Relaxed surfaces of CuSe (Cmcm)

Miller indices refer to the conventional cell with roughly a = 3.9 Å, b = 7.0 Å, c = 17.1 Å. A slab's termination, or an adsorbate's site, needn't be the most stable one. Unless it was free, the lattice is the bulk crystal's, which may come from another functional.

A (001) slab (6 Cu and 6 Se atoms), relaxed in r2SCAN:
12
Lattice="3.93 0 0 1.965 3.4993 0 0 0 28.8906" pbc="T T F"
Se 3.897 1.007 7.006
Cu 3.896 3.309 7.621
Cu 3.9 1.079 9.391
Se 1.935 2.27 10.238
Cu 1.937 2.303 12.58
Se 3.902 3.496 13.277
Se 1.936 0.002 15.709
Cu 3.901 1.195 16.407
Se 3.903 1.227 18.748
Cu 1.938 2.418 19.596
Cu 1.942 0.188 21.366
Se 1.941 2.491 21.981

A (001) slab with CO2H added as an adsorbate (1 C, 18 Cu, 1 H, 2 O and 18 Se atoms), relaxed in r2SCAN with the first 18 atoms held:
40
Lattice="5.895 3.4993 0 -5.895 3.4993 0 0 0 28.8906" pbc="T T F"
Se -0.033 1.007 5.756
Se -1.998 4.506 5.756
Se 1.932 4.506 5.756
Cu -3.964 3.309 6.371
Cu -0.034 3.309 6.371
Cu 3.896 3.309 6.371
Cu -0.03 1.079 8.141
Cu -1.995 4.579 8.141
Cu 1.935 4.579 8.141
Se -1.995 2.27 8.988
Se 1.935 2.27 8.988
Se -0.03 5.77 8.988
Cu -1.993 2.303 11.33
Cu 1.937 2.303 11.33
Cu -0.028 5.802 11.33
Se -3.958 3.496 12.027
Se -0.028 3.496 12.027
Se 3.902 3.496 12.027
Se -3.962 3.485 14.453
Se -0.042 3.497 14.453
Se 3.874 3.477 14.452
Cu -0.049 1.18 15.059
Cu -2.01 4.683 15.164
Cu 1.924 4.678 15.15
Se 0.1 1.263 17.439
Se -1.759 4.829 17.541
Se 2.177 4.825 17.525
Cu 2.091 2.481 17.758
Cu -1.73 2.546 18.326
Cu 0.25 6.02 18.312
Cu -0.69 0.801 19.896
Cu -2.813 4.243 19.921
Cu 1.144 4.191 19.89
Se 3.174 3.066 20.545
Se -4.743 3.01 20.553
Se -0.836 3.042 20.588
H -1.852 1.248 22.439
C 3.006 3.146 22.573
O 3.608 4.192 23.111
O 2.4 2.316 23.16

A (001) slab with CO2H added as an adsorbate (1 C, 18 Cu, 1 H, 2 O and 18 Se atoms), relaxed in r2SCAN with the first 18 atoms held:
40
Lattice="5.895 3.4993 0 -5.895 3.4993 0 0 0 28.8906" pbc="T T F"
Se -0.033 1.007 5.756
Se -1.998 4.506 5.756
Se 1.932 4.506 5.756
Cu -3.964 3.309 6.371
Cu -0.034 3.309 6.371
Cu 3.896 3.309 6.371
Cu -0.03 1.079 8.141
Cu -1.995 4.579 8.141
Cu 1.935 4.579 8.141
Se -1.995 2.27 8.988
Se 1.935 2.27 8.988
Se -0.03 5.77 8.988
Cu -1.993 2.303 11.33
Cu 1.937 2.303 11.33
Cu -0.028 5.802 11.33
Se -3.958 3.496 12.027
Se -0.028 3.496 12.027
Se 3.902 3.496 12.027
Se -3.956 3.507 14.454
Se -0.029 3.507 14.454
Se 3.903 3.505 14.456
Cu -0.024 1.2 15.144
Cu 1.935 4.699 15.143
Cu -1.992 4.7 15.15
Se 0 1.212 17.499
Se 1.914 4.711 17.498
Se -1.991 4.755 17.505
Cu -1.991 2.419 18.057
Cu 1.935 2.421 18.25
Cu -0.022 5.92 18.25
Se -1.995 2.346 20.416
Se 1.784 2.479 20.626
Cu 3.903 3.507 20.556
Se 0.125 5.978 20.626
Cu -3.803 3.631 21.295
Cu -0.184 3.632 21.291
O -3.139 3.945 23.084
O -0.866 3.945 23.078
C -2.001 4.003 23.609
H -1.999 4.127 24.703

A (001) slab with CO2H added as an adsorbate (1 C, 18 Cu, 1 H, 2 O and 18 Se atoms), relaxed in r2SCAN with the first 18 atoms held:
40
Lattice="5.895 3.4993 0 -5.895 3.4993 0 0 0 28.8906" pbc="T T F"
Se -0.033 1.007 5.756
Se -1.998 4.506 5.756
Se 1.932 4.506 5.756
Cu -3.964 3.309 6.371
Cu -0.034 3.309 6.371
Cu 3.896 3.309 6.371
Cu -0.03 1.079 8.141
Cu -1.995 4.579 8.141
Cu 1.935 4.579 8.141
Se -1.995 2.27 8.988
Se 1.935 2.27 8.988
Se -0.03 5.77 8.988
Cu -1.993 2.303 11.33
Cu 1.937 2.303 11.33
Cu -0.028 5.802 11.33
Se -3.958 3.496 12.027
Se -0.028 3.496 12.027
Se 3.902 3.496 12.027
Se -3.958 3.497 14.455
Se -0.03 3.497 14.454
Se 3.901 3.494 14.453
Cu -0.029 1.193 15.138
Cu 1.939 4.689 15.139
Cu -1.995 4.688 15.154
Se -0.021 1.246 17.492
Se -2.016 4.701 17.511
Se 1.969 4.706 17.493
Cu -0.021 5.912 18.055
Cu -1.986 2.397 18.257
Cu 1.936 2.418 18.253
Se 0.083 5.998 20.404
Se -1.938 2.285 20.634
Se 1.833 2.565 20.626
Cu -3.812 3.715 20.564
Cu 3.992 3.487 21.292
Cu -0.117 3.769 21.282
O 4.098 2.746 23.084
O -0.731 4.238 23.063
C -1.311 5.211 23.601
H -1.412 5.145 24.698

A (001) slab (18 Cu and 18 Se atoms), relaxed in r2SCAN with the first 18 atoms held:
36
Lattice="5.895 3.4993 0 -5.895 3.4993 0 0 0 28.8906" pbc="T T F"
Se -0.033 1.007 5.756
Se -1.998 4.506 5.756
Se 1.932 4.506 5.756
Cu -3.964 3.309 6.371
Cu -0.034 3.309 6.371
Cu 3.896 3.309 6.371
Cu -0.03 1.079 8.141
Cu -1.995 4.579 8.141
Cu 1.935 4.579 8.141
Se -1.995 2.27 8.988
Se 1.935 2.27 8.988
Se -0.03 5.77 8.988
Cu -1.993 2.303 11.33
Cu 1.937 2.303 11.33
Cu -0.028 5.802 11.33
Se -3.958 3.496 12.027
Se -0.028 3.496 12.027
Se 3.902 3.496 12.027
Se -3.958 3.491 14.459
Se -0.028 3.491 14.459
Se 3.902 3.491 14.459
Cu -0.029 1.184 15.155
Cu -1.993 4.684 15.154
Cu 1.937 4.683 15.155
Se -0.025 1.22 17.499
Se -1.993 4.713 17.497
Se 1.933 4.719 17.499
Cu -1.993 2.404 18.343
Cu 1.942 2.405 18.346
Cu -0.033 5.904 18.346
Cu 3.902 3.663 20.043
Cu -3.957 3.667 20.114
Cu -0.03 3.667 20.113
Se -1.993 2.463 20.725
Se 1.941 2.474 20.726
Se -0.032 5.973 20.726

A (100) slab (36 Cu and 36 Se atoms), relaxed in r2SCAN:
72
Lattice="6.9986 0 0 0 17.1483 0 0 0 23.9651" pbc="T T F"
Se 5.216 4.287 6.648
Se 1.783 12.861 6.648
Se 3.454 1.173 7.048
Se 3.454 7.401 7.048
Se 3.545 9.747 7.048
Se 3.545 15.975 7.048
Cu 5.45 2.18 7.757
Cu 5.45 6.394 7.757
Cu 1.549 10.754 7.757
Cu 1.549 14.968 7.757
Cu 6.802 4.287 8.303
Cu 0.196 12.861 8.303
Cu 4.35 4.287 8.887
Cu 2.649 12.861 8.887
Cu 2.461 1.893 9.047
Se 1.977 4.287 9.02
Cu 2.461 6.682 9.047
Cu 4.538 10.467 9.047
Se 5.021 12.861 9.02
Cu 4.538 15.256 9.047
Se 0.102 1.22 9.064
Se 0.102 7.354 9.064
Se 6.897 9.794 9.064
Se 6.897 15.929 9.064
Cu 0.501 4.287 10.813
Cu 6.498 12.861 10.813
Se 3.58 1.194 11.033
Cu 5.893 1.922 10.982
Cu 5.893 6.652 10.982
Se 3.58 7.381 11.033
Se 3.418 9.768 11.033
Cu 1.106 10.496 10.982
Cu 1.106 15.227 10.982
Se 3.418 15.955 11.033
Se 5.199 4.287 11.105
Se 1.8 12.861 11.105
Se 0.081 1.194 12.932
Se 1.699 4.287 12.86
Se 0.081 7.381 12.932
Se 6.918 9.768 12.932
Se 5.299 12.861 12.86
Se 6.918 15.955 12.932
Cu 2.393 1.922 12.983
Cu 2.393 6.652 12.983
Cu 4.605 10.496 12.983
Cu 4.605 15.227 12.983
Cu 4 4.287 13.152
Cu 2.999 12.861 13.152
Se 3.601 1.22 14.901
Cu 5.96 1.893 14.918
Se 5.477 4.287 14.945
Cu 5.96 6.682 14.918
Se 3.601 7.354 14.901
Se 3.397 9.794 14.901
Cu 1.038 10.467 14.918
Se 1.522 12.861 14.945
Cu 1.038 15.256 14.918
Se 3.397 15.929 14.901
Cu 0.85 4.287 15.078
Cu 6.148 12.861 15.078
Cu 3.303 4.287 15.662
Cu 3.696 12.861 15.662
Cu 1.95 2.18 16.208
Cu 1.95 6.394 16.208
Cu 5.048 10.754 16.208
Cu 5.048 14.968 16.208
Se 6.953 1.173 16.917
Se 6.953 7.401 16.917
Se 0.046 9.747 16.917
Se 0.046 15.975 16.917
Se 1.716 4.287 17.317
Se 5.282 12.861 17.317

A (110) slab (24 Cu and 24 Se atoms), relaxed in r2SCAN with the first 18 atoms held:
48
Lattice="4.0133 0 0 0 17.1483 0 0 0 28.3958" pbc="T T F"
Se 1.671 12.861 11.617
Se 3.129 9.773 12.436
Se 3.129 15.949 12.436
Se 3.303 1.199 12.533
Se 3.303 7.375 12.533
Se 0.748 4.287 13.352
Cu 1.324 1.908 13.675
Cu 1.324 6.666 13.675
Cu 1.765 12.861 13.923
Cu 2.743 4.287 14.472
Cu 3.184 10.482 14.72
Cu 3.184 15.241 14.72
Se 3.76 12.861 15.044
Se 1.205 9.773 15.862
Se 1.205 15.949 15.862
Se 1.379 1.199 15.96
Se 1.379 7.375 15.96
Se 2.837 4.287 16.779
Se 3.202 12.533 7.97
Cu 1.19 13.586 8.275
Cu 3.179 14.933 8.655
Se 1.116 9.55 8.905
Se 1.287 1.314 9.09
Se 1.166 16.043 9.102
Se 1.221 7.199 9.199
Cu 3.114 10.533 9.615
Se 2.639 4.24 9.888
Cu 3.31 1.901 10.222
Cu 3.242 6.576 10.287
Cu 3.717 12.882 10.335
Cu 0.619 4.243 11.004
Cu 1.097 10.469 11.206
Cu 1.092 15.218 11.338
Cu 3.415 6.644 17.058
Cu 3.411 1.895 17.19
Cu 3.889 12.817 17.392
Cu 0.791 4.307 18.06
Cu 1.265 15.15 18.108
Cu 1.198 10.475 18.174
Se 1.868 12.814 18.507
Cu 1.394 1.958 18.781
Se 3.287 15.773 19.197
Se 3.341 7.469 19.294
Se 3.221 9.888 19.305
Se 3.392 0.976 19.491
Cu 1.329 6.359 19.741
Cu 3.317 5.012 20.121
Se 1.306 3.958 20.425

A (010) slab (18 Cu and 18 Se atoms), relaxed in r2SCAN with the first 18 atoms held:
36
Lattice="3.93 0 0 0 17.1483 0 0 0 27.0162" pbc="T T F"
Cu 1.965 1.908 11.076
Cu 1.965 6.666 11.076
Se 1.965 4.287 11.736
Se 0 12.861 11.781
Cu 0 10.482 12.441
Cu 0 15.241 12.441
Cu 0 4.287 12.948
Se 1.965 1.199 13.408
Se 1.965 7.375 13.408
Se 1.965 9.773 13.608
Se 1.965 15.949 13.608
Cu 0 12.861 14.069
Cu 0 1.908 14.575
Cu 0 6.666 14.575
Se 0 4.287 15.235
Se 1.965 12.861 15.28
Cu 1.965 10.482 15.94
Cu 1.965 15.241 15.94
Se 1.965 12.731 8.01
Cu 0 13.459 9.021
Cu 1.965 10.66 9.252
Cu 1.965 15.046 9.284
Se 0 1.303 9.929
Se 0 7.298 9.951
Se 0 9.681 10.135
Se 0 16.045 10.147
Cu 1.965 12.851 10.505
Cu 1.965 4.297 16.511
Se 0 1.104 16.869
Se 0 7.467 16.881
Se 0 9.851 17.066
Se 0 15.845 17.087
Cu 1.965 2.103 17.732
Cu 1.965 6.489 17.764
Cu 0 3.689 17.995
Se 1.965 4.417 19.006
